Relaxed structures from a DFT study of PH3 adsorbed on chlorinated monoclinic HfO2(-111), with 2.3 terminal Cl and 6.9 bridging Cl per nm²

They can include metastable forms and reference structures, such as a clean host or a free molecule. Learned potentials proposed many of the starting structures, and made any amorphous part.

A slab (Cl24H3Hf36O60P), relaxed in r2SCAN+rVV10 with the first 42 atoms held:
124
Lattice="11.8704 0 0 -4.9449 11.0328 0 0 0 28" pbc="T T F"
Cl 4.511 2.11 5
Cl -1.092 5.788 5.001
Cl 5.171 9.465 5
Cl -0.351 2.509 5.469
Cl 5.913 6.187 5.468
Cl 0.31 9.863 5.469
Cl 7.944 3.608 5.684
Cl 2.34 7.286 5.684
Cl -3.265 10.963 5.684
Cl 7.888 0.628 5.99
Cl 2.283 4.305 5.99
Cl -3.322 7.982 5.99
O 10.39 0.469 7.192
Hf 9.594 2.335 7.177
O 4.785 4.146 7.191
Hf 3.989 6.012 7.177
O -0.821 7.824 7.192
Hf -1.616 9.69 7.177
Hf 3.752 2.41 7.281
Hf -1.853 6.087 7.281
Hf 4.412 9.765 7.281
O 4.139 0.48 7.472
O -1.466 4.158 7.473
O 4.799 7.835 7.473
Hf 6.124 0.074 7.667
Hf 0.519 3.752 7.667
Hf 6.784 7.429 7.666
O 1.78 2.051 7.759
O 8.045 5.729 7.76
O 2.44 9.406 7.759
Hf 0.452 0.42 7.875
Hf 6.717 4.098 7.874
Hf 1.112 7.775 7.874
O 5.896 2.092 8.122
O 0.29 5.77 8.122
O 6.556 9.447 8.122
O -0.585 2.196 8.509
O 5.681 5.873 8.509
O 0.076 9.551 8.509
O 8.383 2.891 8.671
O 2.777 6.569 8.671
O -2.828 10.246 8.671
O 3.76 2.921 9.389
O -1.845 6.599 9.389
O 4.42 10.276 9.387
O 6.624 0.19 9.748
O 1.02 3.868 9.748
O 7.283 7.545 9.747
O 0.229 0.289 9.985
O 6.495 3.967 9.985
O 0.889 7.644 9.986
Hf 5.439 2.032 10.283
Hf -0.167 5.71 10.284
Hf 6.099 9.387 10.283
O 4.192 0.409 10.45
O -1.413 4.087 10.45
O 4.851 7.764 10.45
Hf -0.273 2.315 10.623
Hf 5.992 5.993 10.622
Hf 0.387 9.671 10.625
Hf 8.528 3.479 10.665
Hf 2.922 7.154 10.667
Hf -2.683 10.833 10.668
O 9.672 1.692 10.829
O 4.067 5.368 10.829
O -1.538 9.047 10.829
Hf 8.43 0.061 10.98
Hf 2.823 3.738 10.982
Hf -2.781 7.417 10.981
O 1.755 1.819 11.296
O 8.02 5.498 11.294
O 2.413 9.175 11.296
O 7.239 1.91 11.513
O 1.633 5.584 11.518
O -3.971 9.264 11.513
O 4.496 2.839 11.886
O -1.108 6.521 11.884
O 5.156 10.196 11.882
O -0.122 2.906 12.643
O 6.142 6.584 12.641
O 0.532 10.261 12.647
O 8.848 3.589 12.749
O 3.238 7.262 12.751
O -2.363 10.942 12.752
O 7.977 0.002 13.142
O 2.372 3.676 13.147
O -3.234 7.357 13.145
Hf 1.548 1.675 13.413
Hf 7.814 5.357 13.411
Hf 2.205 9.034 13.413
O 0.204 0.059 13.501
O 6.474 3.741 13.5
O 0.868 7.412 13.509
Hf 7.733 2.025 13.564
Hf 2.127 5.698 13.572
Hf -3.48 9.379 13.569
O 9.717 1.624 13.81
O 4.112 5.298 13.811
O -1.494 8.978 13.813
Hf 4.503 3.365 13.988
Hf -1.105 7.048 13.993
Hf 5.157 10.725 13.988
O 3.46 1.627 14.13
Hf -1.353 3.445 14.136
O -2.142 5.308 14.118
Hf 4.91 7.121 14.135
O 4.12 8.984 14.113
Hf -0.693 10.798 14.15
Cl 5.993 1.472 15.248
Cl 0.382 5.143 15.267
Cl 6.639 8.818 15.259
Cl 0.312 2.167 15.608
Cl 6.579 5.844 15.605
Cl 0.983 9.528 15.606
Cl 8.591 3.26 15.811
Cl 2.987 6.935 15.813
Cl -2.653 10.602 15.794
Cl 3.793 3.671 16.293
Cl -1.812 7.344 16.293
Cl 4.445 11.019 16.287
P 4.391 0.878 18.46
H 3.079 1.354 18.7
H 5.009 1.991 19.084
H 4.422 0.081 19.634

A slab (Cl24H3Hf36O60P), relaxed in r2SCAN+rVV10 with the first 42 atoms held:
124
Lattice="11.8704 0 0 -4.9449 11.0328 0 0 0 28" pbc="T T F"
Cl 4.511 2.11 5
Cl -1.092 5.788 5.001
Cl 5.171 9.465 5
Cl -0.351 2.509 5.469
Cl 5.913 6.187 5.468
Cl 0.31 9.863 5.469
Cl 7.944 3.608 5.684
Cl 2.34 7.286 5.684
Cl -3.265 10.963 5.684
Cl 7.888 0.628 5.99
Cl 2.283 4.305 5.99
Cl -3.322 7.982 5.99
O 10.39 0.469 7.192
Hf 9.594 2.335 7.177
O 4.785 4.146 7.191
Hf 3.989 6.012 7.177
O -0.821 7.824 7.192
Hf -1.616 9.69 7.177
Hf 3.752 2.41 7.281
Hf -1.853 6.087 7.281
Hf 4.412 9.765 7.281
O 4.139 0.48 7.472
O -1.466 4.158 7.473
O 4.799 7.835 7.473
Hf 6.124 0.074 7.667
Hf 0.519 3.752 7.667
Hf 6.784 7.429 7.666
O 1.78 2.051 7.759
O 8.045 5.729 7.76
O 2.44 9.406 7.759
Hf 0.452 0.42 7.875
Hf 6.717 4.098 7.874
Hf 1.112 7.775 7.874
O 5.896 2.092 8.122
O 0.29 5.77 8.122
O 6.556 9.447 8.122
O -0.585 2.196 8.509
O 5.681 5.873 8.509
O 0.076 9.551 8.509
O 8.383 2.891 8.671
O 2.777 6.569 8.671
O -2.828 10.246 8.671
O 3.761 2.92 9.39
O -1.841 6.6 9.386
O 4.422 10.28 9.374
O 1.028 3.865 9.747
O 7.28 7.542 9.742
O 6.618 0.193 9.751
O 0.23 0.293 9.985
O 6.492 3.97 9.982
O 0.887 7.645 9.991
Hf 5.443 2.032 10.277
Hf -0.16 5.713 10.285
Hf 6.1 9.383 10.271
O -1.404 4.089 10.435
O 4.844 7.763 10.441
O 4.194 0.409 10.455
Hf -0.268 2.314 10.627
Hf 5.987 5.992 10.621
Hf 8.537 3.494 10.65
Hf 2.918 7.153 10.663
Hf 0.374 9.685 10.661
Hf -2.681 10.839 10.677
O 9.677 1.695 10.834
O 4.063 5.364 10.827
O -1.539 9.047 10.853
Hf 8.433 0.064 10.959
Hf 2.823 3.731 10.983
Hf -2.78 7.413 10.969
O 1.76 1.817 11.302
O 8.021 5.506 11.282
O 2.4 9.184 11.286
O 7.251 1.926 11.485
O 1.633 5.575 11.522
O -3.973 9.266 11.485
O 4.494 2.821 11.889
O -1.105 6.518 11.886
O 5.144 10.175 11.865
O -0.111 2.918 12.64
O 6.143 6.588 12.635
O 8.878 3.619 12.731
O 3.232 7.257 12.746
O 0.491 10.244 12.727
O -2.354 10.942 12.772
O 7.992 0.014 13.11
O -3.216 7.368 13.127
O 2.384 3.658 13.159
O 0.174 0.073 13.442
Hf 1.553 1.663 13.422
Hf 7.816 5.37 13.404
Hf 2.19 9.045 13.391
Hf 7.766 2.043 13.509
O 6.487 3.753 13.464
O 0.866 7.41 13.518
Hf -3.496 9.388 13.53
Hf 2.128 5.69 13.567
O 9.732 1.635 13.806
O 4.113 5.278 13.801
O -1.521 8.991 13.932
Hf 4.518 3.351 13.97
Hf -1.107 7.059 13.999
Hf 5.142 10.724 13.961
Hf -1.346 3.463 14.132
O -2.149 5.329 14.146
Hf 4.893 7.12 14.123
O 4.09 8.986 14.122
O 3.461 1.612 14.203
Hf -0.709 10.786 14.346
Cl 6.092 1.475 15.175
Cl 6.6 8.773 15.187
Cl 0.39 5.147 15.264
Cl 0.304 2.193 15.606
Cl 6.589 5.835 15.592
Cl 1.148 9.484 15.629
Cl -2.952 10.594 15.732
Cl 8.612 3.265 15.806
Cl 3.028 6.864 15.836
Cl 3.937 3.64 16.326
Cl 4.522 11.02 16.291
Cl -1.718 7.347 16.351
P 4.283 0.28 17.346
H 3.303 1.073 17.973
H -0.904 10.096 18.018
H 5.421 0.702 18.07

A slab (Cl24H3Hf36O60P), relaxed in r2SCAN+rVV10 with the first 42 atoms held:
124
Lattice="11.8704 0 0 -4.9449 11.0328 0 0 0 28" pbc="T T F"
Cl 4.511 2.11 5
Cl -1.092 5.788 5.001
Cl 5.171 9.465 5
Cl -0.351 2.509 5.469
Cl 5.913 6.187 5.468
Cl 0.31 9.863 5.469
Cl 7.944 3.608 5.684
Cl 2.34 7.286 5.684
Cl -3.265 10.963 5.684
Cl 7.888 0.628 5.99
Cl 2.283 4.305 5.99
Cl -3.322 7.982 5.99
O 10.39 0.469 7.192
Hf 9.594 2.335 7.177
O 4.785 4.146 7.191
Hf 3.989 6.012 7.177
O -0.821 7.824 7.192
Hf -1.616 9.69 7.177
Hf 3.752 2.41 7.281
Hf -1.853 6.087 7.281
Hf 4.412 9.765 7.281
O 4.139 0.48 7.472
O -1.466 4.158 7.473
O 4.799 7.835 7.473
Hf 6.124 0.074 7.667
Hf 0.519 3.752 7.667
Hf 6.784 7.429 7.666
O 1.78 2.051 7.759
O 8.045 5.729 7.76
O 2.44 9.406 7.759
Hf 0.452 0.42 7.875
Hf 6.717 4.098 7.874
Hf 1.112 7.775 7.874
O 5.896 2.092 8.122
O 0.29 5.77 8.122
O 6.556 9.447 8.122
O -0.585 2.196 8.509
O 5.681 5.873 8.509
O 0.076 9.551 8.509
O 8.383 2.891 8.671
O 2.777 6.569 8.671
O -2.828 10.246 8.671
O 3.76 2.921 9.387
O -1.845 6.599 9.389
O 4.42 10.276 9.388
O 6.623 0.19 9.747
O 1.019 3.868 9.748
O 7.285 7.545 9.748
O 0.229 0.289 9.986
O 6.495 3.967 9.985
O 0.889 7.644 9.985
Hf 5.439 2.032 10.283
Hf -0.167 5.71 10.283
Hf 6.099 9.388 10.284
O 4.191 0.409 10.45
O -1.413 4.087 10.45
O 4.853 7.764 10.45
Hf -0.274 2.316 10.625
Hf 5.993 5.992 10.623
Hf 0.387 9.67 10.622
Hf 8.528 3.478 10.668
Hf 2.923 7.156 10.665
Hf -2.683 10.832 10.667
O 9.672 1.692 10.829
O 4.067 5.369 10.829
O -1.538 9.046 10.829
Hf 8.43 0.062 10.981
Hf 2.824 3.739 10.98
Hf -2.782 7.416 10.982
O 1.752 1.82 11.296
O 8.02 5.497 11.296
O 2.415 9.176 11.294
O 7.239 1.909 11.513
O 1.634 5.588 11.513
O -3.972 9.262 11.518
O 4.496 2.841 11.882
O -1.11 6.516 11.886
O 5.157 10.198 11.884
O -0.128 2.906 12.647
O 6.143 6.583 12.643
O 0.537 10.262 12.641
O 3.243 7.267 12.749
O 8.847 3.587 12.752
O -2.367 10.939 12.751
O 7.976 0.002 13.145
O 2.372 3.68 13.142
O -3.233 7.354 13.147
Hf 1.544 1.679 13.413
Hf 7.813 5.353 13.413
Hf 2.208 9.035 13.411
O 0.208 0.057 13.509
O 6.469 3.737 13.501
O 0.869 7.419 13.5
Hf 7.731 2.024 13.569
Hf 2.128 5.702 13.564
Hf -3.478 9.376 13.572
O 9.716 1.623 13.813
O 4.111 5.301 13.81
O -1.494 8.975 13.811
Hf 4.497 3.369 13.989
Hf -1.103 7.043 13.988
Hf 5.16 10.726 13.992
O 3.46 1.629 14.113
O -2.145 5.305 14.13
Hf 4.912 7.122 14.136
O 4.124 8.986 14.118
Hf -0.695 10.799 14.134
Hf -1.353 3.442 14.151
Cl 0.388 5.15 15.249
Cl 5.978 1.463 15.259
Cl 6.647 8.821 15.267
Cl 0.323 2.173 15.606
Cl 6.577 5.844 15.608
Cl 0.973 9.521 15.605
Cl 8.557 3.246 15.794
Cl 2.986 6.938 15.811
Cl -2.619 10.613 15.812
Cl 3.785 3.664 16.288
Cl -1.814 7.349 16.293
Cl 4.452 11.022 16.293
P -1.226 4.561 18.463
H 9.33 5.035 18.694
H -0.613 5.667 19.103
H -1.207 3.753 19.63
